Relaxed structures from a DFT study of Mg at the Σ5 (210)[001] symmetric tilt grain boundary in bcc Mo

They can include metastable forms and reference structures, such as a clean host or a free molecule. Learned potentials proposed many of the starting structures, and made any amorphous part.

A periodic cell (1 Mg and 145 Mo atoms), relaxed in r2SCAN with the first 21 atoms held:
146
Lattice="12.6031 0 0 0 7.0453 0 0 0 26.1918" pbc="T T T"
Mo 9.452 1.679 0
Mo 4.401 1.765 0.131
Mo 6.965 1.769 0.29
Mo 2.405 4.184 1.033
Mo 5.536 4.225 1.046
Mo 8.645 4.182 1.039
Mo 11.814 4.15 1.012
Mo 0.781 6.439 1.406
Mo 10.29 6.401 1.434
Mo 7.126 6.347 1.508
Mo 3.927 6.376 1.476
Mo 11.779 6.347 24.684
Mo 2.375 6.376 24.716
Mo 5.52 6.439 24.786
Mo 8.614 6.401 24.758
Mo 0.765 4.225 25.146
Mo 3.897 4.184 25.158
Mo 7.091 4.15 25.18
Mo 10.26 4.182 25.152
Mo 11.94 1.769 25.902
Mo 1.901 1.765 26.061
Mo 11.82 1.42 2.281
Mo 2.432 1.406 2.369
Mo 5.532 1.392 2.492
Mo 8.66 1.391 2.452
Mo 0.814 3.523 3.025
Mo 10.243 3.522 3.038
Mo 3.977 3.537 3.069
Mo 7.095 3.529 3.087
Mo 2.378 5.664 3.711
Mo 5.53 5.655 3.741
Mo 8.685 5.654 3.732
Mo 11.837 5.663 3.661
Mo 0.801 0.691 4.404
Mo 3.949 0.694 4.445
Mo 10.268 0.686 4.421
Mo 7.105 0.693 4.461
Mo 2.375 2.825 5.142
Mo 11.832 2.833 5.122
Mo 5.527 2.842 5.202
Mo 8.682 2.824 5.171
Mo 0.804 4.927 5.804
Mo 3.953 4.938 5.849
Mo 10.258 4.926 5.814
Mo 7.104 4.939 5.862
Mo 2.377 0.002 6.547
Mo 11.833 7.042 6.504
Mo 5.526 7.044 6.585
Mo 8.681 7.045 6.566
Mo 0.799 2.105 7.224
Mo 10.258 2.103 7.235
Mo 3.947 2.107 7.276
Mo 7.105 2.107 7.286
Mo 2.384 4.208 7.928
Mo 8.675 4.207 7.944
Mo 11.831 4.218 7.944
Mo 5.529 4.221 7.992
Mo 0.833 6.359 8.589
Mo 10.219 6.358 8.598
Mo 3.966 6.345 8.679
Mo 7.088 6.345 8.689
Mo 11.828 1.347 9.378
Mo 2.374 1.396 9.386
Mo 5.525 1.376 9.432
Mo 8.677 1.395 9.399
Mo 0.798 3.487 9.992
Mo 10.25 3.481 10.002
Mo 3.94 3.516 10.056
Mo 7.105 3.517 10.066
Mg 11.822 5.68 10.598
Mo 2.332 5.645 10.656
Mo 8.725 5.643 10.681
Mo 5.523 5.622 10.835
Mo 3.987 0.631 11.669
Mo 7.059 0.621 11.682
Mo 0.868 0.711 11.666
Mo 10.176 0.699 11.681
Mo 11.826 2.837 12.045
Mo 2.334 2.879 12.059
Mo 5.516 2.893 12.086
Mo 8.707 2.871 12.066
Mo 0.57 5.293 12.874
Mo 10.546 5.282 12.924
Mo 3.03 5.38 13.142
Mo 8.081 5.343 13.175
Mo 5.545 5.274 13.397
Mo 7.069 2.843 14.142
Mo 0.799 2.925 14.111
Mo 3.954 2.86 14.136
Mo 10.216 2.908 14.123
Mo 11.814 0.636 14.513
Mo 2.323 0.673 14.536
Mo 5.5 0.702 14.601
Mo 8.687 0.673 14.551
Mo 0.809 5.648 15.399
Mo 10.188 5.646 15.43
Mo 3.942 5.661 15.564
Mo 7.072 5.662 15.572
Mo 11.802 3.534 16.131
Mo 2.372 3.522 16.152
Mo 5.506 3.523 16.188
Mo 8.631 3.516 16.165
Mo 0.771 1.392 16.767
Mo 3.927 1.398 16.826
Mo 7.075 1.395 16.837
Mo 10.227 1.389 16.784
Mo 2.344 6.364 17.526
Mo 8.656 6.359 17.54
Mo 11.802 6.363 17.51
Mo 5.503 6.356 17.566
Mo 0.775 4.227 18.213
Mo 10.226 4.226 18.226
Mo 3.929 4.221 18.277
Mo 7.077 4.216 18.292
Mo 2.349 2.117 18.925
Mo 8.649 2.113 18.939
Mo 11.798 2.12 18.91
Mo 5.501 2.109 18.96
Mo 0.772 0.008 19.609
Mo 10.222 0.006 19.623
Mo 3.924 0.008 19.663
Mo 7.077 0.005 19.682
Mo 2.349 4.948 20.35
Mo 11.8 4.948 20.33
Mo 5.502 4.939 20.383
Mo 8.651 4.942 20.365
Mo 0.769 2.84 20.997
Mo 10.222 2.839 21.016
Mo 3.921 2.837 21.057
Mo 7.072 2.834 21.082
Mo 2.352 0.7 21.747
Mo 11.797 0.7 21.724
Mo 5.5 0.698 21.79
Mo 8.639 0.696 21.767
Mo 0.772 5.659 22.449
Mo 3.924 5.667 22.496
Mo 7.072 5.672 22.528
Mo 10.222 5.661 22.466
Mo 2.328 3.537 23.124
Mo 8.664 3.532 23.147
Mo 11.812 3.531 23.102
Mo 5.492 3.529 23.166
Mo 0.766 1.388 23.71
Mo 10.241 1.398 23.738
Mo 3.87 1.409 23.823
Mo 7.083 1.423 23.918

A slab (1 Mg and 145 Mo atoms), relaxed in r2SCAN with the first 21 atoms held:
146
Lattice="12.6031 0 0 0 7.0453 0 0 0 38.36" pbc="T T F"
Mo 2.376 6.385 17.696
Mo 5.518 6.445 17.735
Mo 8.611 6.407 17.716
Mo 11.773 6.369 17.674
Mo 0.765 4.234 18.107
Mo 3.894 4.19 18.112
Mo 7.087 4.167 18.13
Mo 10.257 4.192 18.113
Mo 11.947 1.785 18.876
Mo 1.913 1.766 19.008
Mo 9.458 1.677 19.153
Mo 4.397 1.759 19.28
Mo 6.964 1.787 19.431
Mo 2.398 4.194 20.187
Mo 5.528 4.236 20.19
Mo 8.638 4.195 20.188
Mo 11.805 4.174 20.171
Mo 0.776 6.447 20.563
Mo 3.915 6.391 20.597
Mo 7.118 6.372 20.633
Mo 10.282 6.41 20.575
Mo 5.482 4.866 6.501
Mo 8.652 4.864 6.497
Mo 0.769 2.695 7.139
Mo 3.973 2.868 7.114
Mo 7.068 2.873 7.061
Mo 10.163 2.871 7.11
Mo 2.329 0.795 7.703
Mo 5.487 0.789 7.722
Mo 8.651 0.788 7.717
Mo 11.81 0.796 7.7
Mo 7.068 5.641 8.321
Mo 3.934 5.66 8.335
Mo 10.203 5.661 8.331
Mo 0.768 5.752 8.421
Mo 2.341 3.555 9.049
Mo 11.797 3.557 9.044
Mo 5.494 3.533 9.121
Mo 8.642 3.532 9.116
Mo 0.768 1.43 9.795
Mo 3.905 1.419 9.778
Mo 7.068 1.4 9.782
Mo 10.232 1.419 9.772
Mo 2.332 6.351 10.46
Mo 5.48 6.352 10.503
Mo 8.656 6.352 10.498
Mo 11.807 6.352 10.456
Mo 0.768 4.242 11.177
Mo 3.912 4.25 11.19
Mo 7.067 4.252 11.216
Mo 10.225 4.251 11.18
Mo 2.347 2.13 11.891
Mo 5.498 2.13 11.915
Mo 8.637 2.13 11.91
Mo 11.792 2.129 11.886
Mo 0.77 0.019 12.575
Mo 3.926 0.023 12.604
Mo 7.066 0.028 12.629
Mo 10.209 0.022 12.591
Mo 2.347 4.965 13.306
Mo 5.496 4.956 13.329
Mo 8.638 4.957 13.322
Mo 11.793 4.965 13.296
Mo 0.768 2.858 13.96
Mo 3.921 2.857 13.999
Mo 7.067 2.851 14.027
Mo 10.215 2.858 13.979
Mo 2.351 0.714 14.714
Mo 5.496 0.712 14.736
Mo 8.633 0.709 14.725
Mo 11.792 0.713 14.699
Mo 0.769 5.676 15.411
Mo 3.923 5.682 15.441
Mo 10.214 5.676 15.427
Mo 7.066 5.686 15.47
Mo 5.485 3.546 16.111
Mo 8.66 3.547 16.103
Mo 2.324 3.556 16.086
Mo 11.808 3.551 16.071
Mo 0.764 1.407 16.667
Mo 10.239 1.412 16.7
Mo 3.874 1.421 16.77
Mo 7.082 1.432 16.866
Mo 11.809 1.437 21.442
Mo 2.417 1.424 21.523
Mo 5.529 1.41 21.631
Mo 8.657 1.416 21.604
Mo 0.803 3.544 22.18
Mo 7.088 3.549 22.226
Mo 3.967 3.56 22.217
Mo 10.236 3.556 22.201
Mo 11.83 5.689 22.836
Mo 2.368 5.684 22.86
Mo 5.523 5.678 22.884
Mo 8.679 5.679 22.873
Mo 0.795 0.717 23.566
Mo 3.94 0.713 23.581
Mo 7.102 0.716 23.608
Mo 10.263 0.711 23.569
Mo 2.369 2.857 24.297
Mo 5.525 2.865 24.337
Mo 8.678 2.861 24.323
Mo 11.829 2.856 24.278
Mo 0.795 4.952 24.959
Mo 3.944 4.97 25.002
Mo 7.102 4.962 24.991
Mo 10.256 4.966 24.992
Mo 2.363 0.028 25.696
Mo 5.524 0.027 25.715
Mo 8.682 0.026 25.708
Mo 11.834 0.028 25.681
Mo 0.797 2.147 26.404
Mo 3.943 2.121 26.396
Mo 7.102 2.137 26.415
Mo 10.257 2.12 26.39
Mo 2.369 4.256 27.102
Mo 5.526 4.253 27.122
Mo 8.677 4.252 27.116
Mo 11.83 4.255 27.095
Mo 7.101 6.347 27.818
Mo 0.796 6.354 27.771
Mo 3.952 6.359 27.845
Mo 10.248 6.358 27.838
Mo 2.371 1.425 28.525
Mo 5.532 1.422 28.532
Mo 8.671 1.421 28.526
Mo 11.828 1.424 28.52
Mo 3.948 3.531 29.177
Mo 10.252 3.531 29.172
Mo 0.799 3.577 29.239
Mo 7.101 3.57 29.244
Mo 2.391 5.674 29.944
Mo 11.809 5.673 29.94
Mo 5.537 5.674 29.965
Mo 8.665 5.673 29.962
Mo 0.798 0.747 30.56
Mo 7.1 0.761 30.555
Mo 10.235 0.85 30.621
Mo 3.965 0.85 30.626
Mo 2.369 2.847 31.234
Mo 5.497 2.841 31.206
Mo 8.704 2.84 31.203
Mo 11.831 2.845 31.232
Mo 3.904 4.844 31.769
Mo 10.296 4.844 31.764
Mg 0.797 5.12 32.279

A slab (1 Mg and 145 Mo atoms), relaxed in r2SCAN with the first 21 atoms held:
146
Lattice="12.6031 0 0 0 7.0453 0 0 0 38.36" pbc="T T F"
Mo 2.376 6.385 17.696
Mo 5.518 6.445 17.735
Mo 8.611 6.407 17.716
Mo 11.773 6.369 17.674
Mo 0.765 4.234 18.107
Mo 3.894 4.19 18.112
Mo 7.087 4.167 18.13
Mo 10.257 4.192 18.113
Mo 11.947 1.785 18.876
Mo 1.913 1.766 19.008
Mo 9.458 1.677 19.153
Mo 4.397 1.759 19.28
Mo 6.964 1.787 19.431
Mo 2.398 4.194 20.187
Mo 5.528 4.236 20.19
Mo 8.638 4.195 20.188
Mo 11.805 4.174 20.171
Mo 0.776 6.447 20.563
Mo 3.915 6.391 20.597
Mo 7.118 6.372 20.633
Mo 10.282 6.41 20.575
Mo 5.491 4.868 6.505
Mo 8.642 4.866 6.502
Mg 0.768 2.974 6.751
Mo 7.067 2.849 7.061
Mo 3.979 2.869 7.137
Mo 10.156 2.871 7.133
Mo 5.514 0.779 7.711
Mo 8.621 0.779 7.706
Mo 2.391 0.715 7.762
Mo 11.746 0.715 7.759
Mo 7.067 5.628 8.34
Mo 3.933 5.683 8.325
Mo 10.205 5.684 8.321
Mo 0.767 5.742 8.433
Mo 5.498 3.506 9.117
Mo 8.637 3.506 9.113
Mo 2.353 3.582 9.07
Mo 11.784 3.583 9.066
Mo 0.767 1.466 9.719
Mo 3.896 1.403 9.779
Mo 7.067 1.401 9.789
Mo 10.24 1.403 9.773
Mo 5.476 6.343 10.505
Mo 8.659 6.343 10.5
Mo 2.326 6.354 10.48
Mo 11.812 6.354 10.477
Mo 0.768 4.245 11.177
Mo 7.067 4.249 11.229
Mo 3.905 4.25 11.181
Mo 10.231 4.251 11.172
Mo 2.343 2.128 11.888
Mo 5.495 2.124 11.918
Mo 8.638 2.123 11.914
Mo 11.795 2.127 11.882
Mo 0.77 0.029 12.563
Mo 3.926 0.017 12.605
Mo 7.065 0.032 12.63
Mo 10.208 0.017 12.592
Mo 2.344 4.96 13.305
Mo 5.498 4.952 13.336
Mo 8.636 4.953 13.329
Mo 11.795 4.96 13.296
Mo 7.066 2.848 14.029
Mo 0.768 2.859 13.959
Mo 3.921 2.856 13.992
Mo 10.214 2.858 13.971
Mo 2.351 0.713 14.713
Mo 5.497 0.709 14.74
Mo 8.631 0.707 14.729
Mo 11.792 0.712 14.698
Mo 0.769 5.678 15.409
Mo 3.923 5.68 15.442
Mo 10.214 5.674 15.428
Mo 7.065 5.681 15.464
Mo 5.487 3.542 16.118
Mo 8.659 3.544 16.108
Mo 2.323 3.557 16.085
Mo 11.809 3.552 16.071
Mo 0.764 1.408 16.665
Mo 10.242 1.412 16.698
Mo 3.872 1.422 16.768
Mo 7.083 1.428 16.863
Mo 11.807 1.436 21.444
Mo 2.417 1.423 21.524
Mo 5.528 1.41 21.632
Mo 8.655 1.414 21.605
Mo 0.802 3.542 22.18
Mo 3.967 3.558 22.211
Mo 7.088 3.55 22.226
Mo 10.233 3.552 22.195
Mo 11.829 5.688 22.835
Mo 2.368 5.683 22.859
Mo 5.521 5.678 22.887
Mo 8.68 5.679 22.876
Mo 0.795 0.712 23.564
Mo 3.939 0.713 23.581
Mo 7.102 0.715 23.604
Mo 10.263 0.711 23.568
Mo 2.369 2.857 24.297
Mo 5.522 2.864 24.34
Mo 8.679 2.86 24.326
Mo 11.828 2.855 24.279
Mo 0.795 4.949 24.959
Mo 3.942 4.965 24.992
Mo 7.101 4.963 24.992
Mo 10.257 4.96 24.981
Mo 2.364 0.03 25.695
Mo 5.521 0.027 25.722
Mo 8.682 0.026 25.714
Mo 11.831 0.03 25.68
Mo 0.796 2.136 26.387
Mo 3.942 2.125 26.401
Mo 7.101 2.133 26.417
Mo 10.257 2.124 26.395
Mo 2.371 4.256 27.099
Mo 5.529 4.256 27.124
Mo 8.672 4.255 27.118
Mo 11.826 4.254 27.092
Mo 0.796 6.349 27.771
Mo 7.1 6.347 27.823
Mo 3.958 6.353 27.829
Mo 10.241 6.352 27.821
Mo 2.376 1.41 28.536
Mo 5.535 1.427 28.535
Mo 8.666 1.426 28.53
Mo 11.822 1.409 28.531
Mo 0.798 3.534 29.182
Mo 3.951 3.528 29.197
Mo 10.248 3.528 29.192
Mo 7.1 3.571 29.246
Mo 2.378 5.658 29.971
Mo 5.526 5.701 29.957
Mo 8.673 5.7 29.953
Mo 11.82 5.656 29.967
Mo 0.797 0.772 30.572
Mo 3.967 0.806 30.61
Mo 7.099 0.769 30.574
Mo 10.231 0.805 30.604
Mo 5.473 2.875 31.192
Mo 8.726 2.874 31.189
Mo 2.351 2.886 31.272
Mo 11.846 2.884 31.269
Mo 3.909 4.895 31.801
Mo 10.29 4.896 31.796
Mo 0.795 4.778 31.854

A slab (1 Mg and 145 Mo atoms), relaxed in r2SCAN with the first 21 atoms held:
146
Lattice="12.6031 0 0 0 7.0453 0 0 0 38.36" pbc="T T F"
Mo 2.376 6.385 17.696
Mo 5.518 6.445 17.735
Mo 8.611 6.407 17.716
Mo 11.773 6.369 17.674
Mo 0.765 4.234 18.107
Mo 3.894 4.19 18.112
Mo 7.087 4.167 18.13
Mo 10.257 4.192 18.113
Mo 11.947 1.785 18.876
Mo 1.913 1.766 19.008
Mo 9.458 1.677 19.153
Mo 4.397 1.759 19.28
Mo 6.964 1.787 19.431
Mo 2.398 4.194 20.187
Mo 5.528 4.236 20.19
Mo 8.638 4.195 20.188
Mo 11.805 4.174 20.171
Mo 0.776 6.447 20.563
Mo 3.915 6.391 20.597
Mo 7.118 6.372 20.633
Mo 10.282 6.41 20.575
Mo 5.481 4.863 6.5
Mo 8.651 4.861 6.497
Mo 0.768 2.693 7.139
Mo 3.972 2.865 7.113
Mo 7.067 2.87 7.06
Mo 10.162 2.868 7.109
Mo 2.329 0.792 7.702
Mo 5.486 0.787 7.721
Mo 8.65 0.786 7.716
Mo 11.809 0.793 7.699
Mo 7.067 5.638 8.32
Mo 3.933 5.657 8.335
Mo 10.203 5.659 8.33
Mo 0.767 5.75 8.42
Mo 2.341 3.553 9.048
Mo 11.796 3.554 9.044
Mo 5.494 3.53 9.12
Mo 8.642 3.53 9.116
Mo 0.768 1.428 9.794
Mo 3.904 1.416 9.778
Mo 7.067 1.398 9.782
Mo 10.232 1.417 9.771
Mo 2.332 6.349 10.459
Mo 5.479 6.35 10.503
Mo 8.656 6.35 10.497
Mo 11.806 6.35 10.455
Mo 0.768 4.24 11.177
Mo 3.912 4.248 11.189
Mo 10.224 4.249 11.18
Mo 7.067 4.25 11.216
Mo 2.347 2.128 11.891
Mo 5.497 2.128 11.915
Mo 8.637 2.127 11.91
Mo 11.792 2.127 11.886
Mo 0.77 0.018 12.575
Mo 3.926 0.021 12.604
Mo 7.066 0.026 12.628
Mo 10.209 0.02 12.59
Mo 2.347 4.963 13.306
Mo 5.496 4.954 13.329
Mo 8.637 4.955 13.322
Mo 11.793 4.964 13.296
Mo 7.067 2.85 14.027
Mo 0.768 2.857 13.96
Mo 3.921 2.854 13.999
Mo 10.214 2.856 13.978
Mo 2.351 0.713 14.714
Mo 5.496 0.71 14.736
Mo 8.633 0.708 14.724
Mo 11.792 0.712 14.699
Mo 0.769 5.675 15.411
Mo 3.923 5.68 15.441
Mo 10.214 5.675 15.427
Mo 7.066 5.685 15.47
Mo 5.486 3.544 16.111
Mo 8.659 3.546 16.102
Mo 2.324 3.554 16.086
Mo 11.808 3.55 16.071
Mo 0.764 1.406 16.666
Mo 10.239 1.411 16.7
Mo 3.875 1.42 16.77
Mo 7.082 1.432 16.865
Mo 11.808 1.437 21.442
Mo 2.416 1.422 21.521
Mo 5.528 1.407 21.63
Mo 8.658 1.414 21.604
Mo 0.801 3.546 22.187
Mo 3.967 3.555 22.213
Mo 7.09 3.55 22.229
Mo 10.235 3.552 22.196
Mo 11.829 5.688 22.835
Mo 2.369 5.682 22.853
Mo 5.522 5.676 22.884
Mo 8.68 5.678 22.878
Mo 0.794 0.712 23.562
Mo 3.94 0.712 23.585
Mo 7.101 0.714 23.602
Mo 10.263 0.713 23.572
Mo 2.37 2.856 24.292
Mo 5.522 2.863 24.335
Mo 8.68 2.855 24.326
Mo 11.827 2.853 24.279
Mo 0.795 4.954 24.969
Mo 3.945 4.963 24.989
Mo 7.102 4.964 25.001
Mo 10.256 4.959 24.983
Mo 2.368 0.029 25.685
Mo 5.521 0.024 25.713
Mo 8.686 0.019 25.717
Mo 11.83 0.023 25.684
Mo 0.797 2.13 26.384
Mo 3.943 2.128 26.394
Mo 7.103 2.13 26.413
Mo 10.254 2.132 26.411
Mo 8.678 4.247 27.121
Mo 11.82 4.25 27.101
Mo 2.368 4.252 27.093
Mo 5.532 4.25 27.123
Mo 3.954 6.349 27.823
Mo 7.105 6.35 27.828
Mo 10.242 6.349 27.822
Mo 0.786 6.35 27.791
Mo 2.371 1.406 28.524
Mo 5.539 1.417 28.527
Mo 8.673 1.422 28.509
Mo 11.816 1.426 28.521
Mo 0.801 3.534 29.171
Mo 3.947 3.525 29.19
Mo 7.101 3.554 29.25
Mo 10.245 3.554 29.261
Mo 8.651 5.732 29.903
Mo 11.865 5.67 29.939
Mo 2.398 5.645 29.976
Mo 5.517 5.668 29.968
Mo 0.811 0.801 30.576
Mo 3.962 0.796 30.596
Mo 7.096 0.76 30.593
Mo 10.234 0.775 30.595
Mo 8.681 2.727 31.166
Mo 11.864 2.846 31.235
Mo 2.369 2.863 31.247
Mo 5.471 2.854 31.186
Mo 0.758 4.818 31.805
Mo 3.931 4.874 31.802
Mg 10.268 5.091 32.196

A slab (1 Mg and 145 Mo atoms), relaxed in r2SCAN with the first 21 atoms held:
146
Lattice="12.6031 0 0 0 7.0453 0 0 0 38.36" pbc="T T F"
Mo 2.376 6.385 17.696
Mo 5.518 6.445 17.735
Mo 8.611 6.407 17.716
Mo 11.773 6.369 17.674
Mo 0.765 4.234 18.107
Mo 3.894 4.19 18.112
Mo 7.087 4.167 18.13
Mo 10.257 4.192 18.113
Mo 11.947 1.785 18.876
Mo 1.913 1.766 19.008
Mo 9.458 1.677 19.153
Mo 4.397 1.759 19.28
Mo 6.964 1.787 19.431
Mo 2.398 4.194 20.187
Mo 5.528 4.236 20.19
Mo 8.638 4.195 20.188
Mo 11.805 4.174 20.171
Mo 0.776 6.447 20.563
Mo 3.915 6.391 20.597
Mo 7.118 6.372 20.633
Mo 10.282 6.41 20.575
Mo 5.481 4.861 6.501
Mo 8.65 4.859 6.497
Mo 0.768 2.69 7.139
Mo 3.972 2.863 7.113
Mo 7.067 2.868 7.06
Mo 10.162 2.865 7.11
Mo 2.329 0.79 7.703
Mo 5.486 0.784 7.721
Mo 8.65 0.783 7.717
Mo 11.809 0.791 7.7
Mo 7.067 5.636 8.32
Mo 3.933 5.655 8.335
Mo 10.203 5.657 8.33
Mo 0.767 5.748 8.42
Mo 2.341 3.551 9.048
Mo 11.796 3.552 9.044
Mo 5.494 3.528 9.12
Mo 8.642 3.528 9.116
Mo 0.767 1.426 9.795
Mo 3.904 1.414 9.778
Mo 7.067 1.396 9.782
Mo 10.232 1.415 9.771
Mo 2.331 6.348 10.46
Mo 5.479 6.348 10.503
Mo 8.656 6.348 10.498
Mo 11.806 6.348 10.455
Mo 0.767 4.238 11.177
Mo 3.912 4.246 11.189
Mo 7.067 4.248 11.216
Mo 10.224 4.247 11.18
Mo 2.347 2.127 11.891
Mo 5.497 2.127 11.915
Mo 8.637 2.126 11.91
Mo 11.792 2.126 11.886
Mo 0.77 0.016 12.575
Mo 3.926 0.02 12.604
Mo 7.065 0.025 12.629
Mo 10.208 0.019 12.591
Mo 2.347 4.962 13.306
Mo 5.496 4.953 13.329
Mo 8.637 4.954 13.322
Mo 11.793 4.963 13.296
Mo 7.067 2.849 14.027
Mo 0.768 2.856 13.96
Mo 3.921 2.853 13.999
Mo 10.214 2.855 13.979
Mo 2.351 0.712 14.714
Mo 5.496 0.709 14.736
Mo 8.633 0.707 14.725
Mo 11.792 0.711 14.699
Mo 0.769 5.674 15.411
Mo 3.924 5.68 15.441
Mo 10.214 5.674 15.428
Mo 7.066 5.684 15.47
Mo 5.485 3.544 16.111
Mo 8.66 3.546 16.102
Mo 2.324 3.554 16.086
Mo 11.808 3.55 16.071
Mo 0.764 1.405 16.666
Mo 10.239 1.411 16.701
Mo 3.874 1.421 16.771
Mo 7.082 1.431 16.866
Mo 11.81 1.437 21.437
Mo 2.417 1.424 21.518
Mo 5.529 1.409 21.634
Mo 8.656 1.414 21.606
Mo 0.802 3.547 22.185
Mo 3.968 3.557 22.212
Mo 7.088 3.553 22.231
Mo 10.234 3.553 22.195
Mo 11.828 5.691 22.83
Mo 2.369 5.686 22.855
Mo 5.523 5.677 22.889
Mo 8.678 5.678 22.879
Mo 0.795 0.713 23.558
Mo 3.942 0.718 23.59
Mo 7.101 0.715 23.607
Mo 10.259 0.715 23.578
Mo 2.37 2.857 24.287
Mo 5.525 2.86 24.344
Mo 8.676 2.856 24.329
Mo 11.828 2.855 24.268
Mo 0.795 4.955 24.957
Mo 3.943 4.963 24.989
Mo 7.101 4.968 25.008
Mo 10.256 4.958 24.978
Mo 2.366 0.032 25.689
Mo 5.527 0.028 25.728
Mo 8.677 0.027 25.721
Mo 11.829 0.031 25.675
Mo 0.796 2.142 26.375
Mo 3.947 2.131 26.411
Mo 7.101 2.134 26.43
Mo 10.252 2.129 26.405
Mo 8.666 4.25 27.103
Mo 2.374 4.257 27.088
Mo 5.535 4.251 27.11
Mo 11.823 4.255 27.081
Mo 0.796 6.366 27.758
Mo 3.953 6.356 27.815
Mo 10.245 6.354 27.807
Mo 7.1 6.369 27.89
Mo 2.367 1.414 28.531
Mo 5.521 1.439 28.544
Mo 8.68 1.439 28.539
Mo 11.831 1.413 28.526
Mo 0.797 3.552 29.17
Mo 3.941 3.553 29.193
Mo 10.257 3.552 29.187
Mo 7.1 3.531 29.278
Mo 5.455 5.651 29.89
Mo 8.744 5.65 29.885
Mo 2.361 5.675 29.958
Mo 11.837 5.673 29.954
Mo 0.797 0.791 30.56
Mo 3.998 0.811 30.581
Mo 10.2 0.81 30.575
Mg 7.101 0.638 31.056
Mo 5.419 2.996 31.186
Mo 8.781 2.995 31.182
Mo 2.339 2.903 31.253
Mo 11.858 2.901 31.251
Mo 3.887 4.957 31.799
Mo 10.311 4.958 31.795
Mo 0.795 4.779 31.865

A slab (1 Mg and 146 Mo atoms), relaxed in r2SCAN with the first 21 atoms held:
147
Lattice="12.6031 0 0 0 7.0453 0 0 0 38.36" pbc="T T F"
Mo 2.376 6.385 17.696
Mo 5.518 6.445 17.735
Mo 8.611 6.407 17.716
Mo 11.773 6.369 17.674
Mo 0.765 4.234 18.107
Mo 3.894 4.19 18.112
Mo 7.087 4.167 18.13
Mo 10.257 4.192 18.113
Mo 11.947 1.785 18.876
Mo 1.913 1.766 19.008
Mo 9.458 1.677 19.153
Mo 4.397 1.759 19.28
Mo 6.964 1.787 19.431
Mo 2.398 4.194 20.187
Mo 5.528 4.236 20.19
Mo 8.638 4.195 20.188
Mo 11.805 4.174 20.171
Mo 0.776 6.447 20.563
Mo 3.915 6.391 20.597
Mo 7.118 6.372 20.633
Mo 10.282 6.41 20.575
Mg 2.361 5.088 6.101
Mo 5.459 4.814 6.494
Mo 8.625 4.872 6.501
Mo 0.771 2.724 7.131
Mo 3.959 2.844 7.064
Mo 10.165 2.848 7.117
Mo 7.065 2.857 7.056
Mo 2.325 0.772 7.699
Mo 5.506 0.797 7.724
Mo 8.658 0.791 7.709
Mo 11.79 0.756 7.707
Mo 7.093 5.638 8.328
Mo 10.211 5.662 8.335
Mo 0.742 5.729 8.393
Mo 3.957 5.668 8.358
Mo 2.337 3.55 9.032
Mo 5.496 3.529 9.128
Mo 8.642 3.521 9.116
Mo 11.794 3.55 9.05
Mo 0.761 1.42 9.785
Mo 3.909 1.423 9.773
Mo 7.067 1.4 9.78
Mo 10.231 1.412 9.779
Mo 2.333 6.348 10.47
Mo 5.483 6.346 10.508
Mo 8.649 6.343 10.485
Mo 11.797 6.346 10.472
Mo 0.767 4.244 11.172
Mo 3.913 4.248 11.19
Mo 7.064 4.247 11.215
Mo 10.224 4.246 11.184
Mo 2.345 2.13 11.882
Mo 5.494 2.126 11.915
Mo 8.639 2.123 11.912
Mo 11.793 2.126 11.887
Mo 0.772 0.016 12.575
Mo 3.926 0.019 12.599
Mo 7.067 0.025 12.63
Mo 10.211 0.019 12.595
Mo 5.495 4.95 13.329
Mo 2.347 4.96 13.305
Mo 8.639 4.954 13.322
Mo 11.793 4.96 13.3
Mo 0.768 2.856 13.958
Mo 3.919 2.852 14
Mo 7.066 2.851 14.027
Mo 10.214 2.856 13.981
Mo 2.351 0.712 14.712
Mo 5.495 0.709 14.736
Mo 8.632 0.706 14.727
Mo 11.791 0.711 14.699
Mo 0.769 5.674 15.411
Mo 3.922 5.68 15.439
Mo 10.214 5.674 15.427
Mo 7.065 5.684 15.472
Mo 5.486 3.544 16.112
Mo 8.659 3.545 16.104
Mo 11.808 3.548 16.072
Mo 2.324 3.553 16.085
Mo 0.765 1.405 16.667
Mo 10.239 1.41 16.7
Mo 3.874 1.42 16.77
Mo 7.082 1.432 16.864
Mo 11.807 1.435 21.444
Mo 2.417 1.423 21.524
Mo 5.529 1.409 21.633
Mo 8.655 1.414 21.605
Mo 0.802 3.542 22.18
Mo 7.088 3.55 22.226
Mo 3.967 3.557 22.212
Mo 10.234 3.552 22.195
Mo 11.829 5.687 22.835
Mo 2.368 5.682 22.859
Mo 5.521 5.677 22.887
Mo 8.68 5.678 22.877
Mo 0.795 0.711 23.564
Mo 3.939 0.712 23.582
Mo 7.102 0.714 23.604
Mo 10.263 0.71 23.569
Mo 2.369 2.856 24.297
Mo 5.522 2.864 24.341
Mo 8.679 2.859 24.326
Mo 11.828 2.854 24.279
Mo 0.795 4.948 24.959
Mo 3.942 4.964 24.992
Mo 7.101 4.962 24.993
Mo 10.257 4.959 24.981
Mo 2.364 0.029 25.695
Mo 5.521 0.026 25.722
Mo 8.682 0.025 25.714
Mo 11.832 0.029 25.681
Mo 0.796 2.135 26.387
Mo 3.942 2.124 26.401
Mo 7.101 2.132 26.417
Mo 10.257 2.123 26.395
Mo 2.371 4.255 27.099
Mo 5.529 4.255 27.125
Mo 8.672 4.253 27.118
Mo 11.826 4.253 27.092
Mo 0.796 6.348 27.771
Mo 7.101 6.346 27.824
Mo 3.958 6.352 27.829
Mo 10.241 6.351 27.821
Mo 2.376 1.409 28.536
Mo 5.535 1.426 28.535
Mo 8.666 1.425 28.53
Mo 11.822 1.408 28.531
Mo 0.798 3.533 29.182
Mo 3.951 3.527 29.197
Mo 10.248 3.527 29.192
Mo 7.1 3.57 29.246
Mo 2.378 5.656 29.971
Mo 5.527 5.7 29.957
Mo 8.673 5.699 29.953
Mo 11.82 5.655 29.968
Mo 0.797 0.771 30.572
Mo 3.968 0.805 30.61
Mo 7.1 0.768 30.574
Mo 10.231 0.804 30.604
Mo 5.474 2.874 31.192
Mo 8.726 2.873 31.189
Mo 2.351 2.885 31.272
Mo 11.846 2.882 31.269
Mo 3.909 4.893 31.801
Mo 10.29 4.894 31.797
Mo 0.795 4.777 31.854
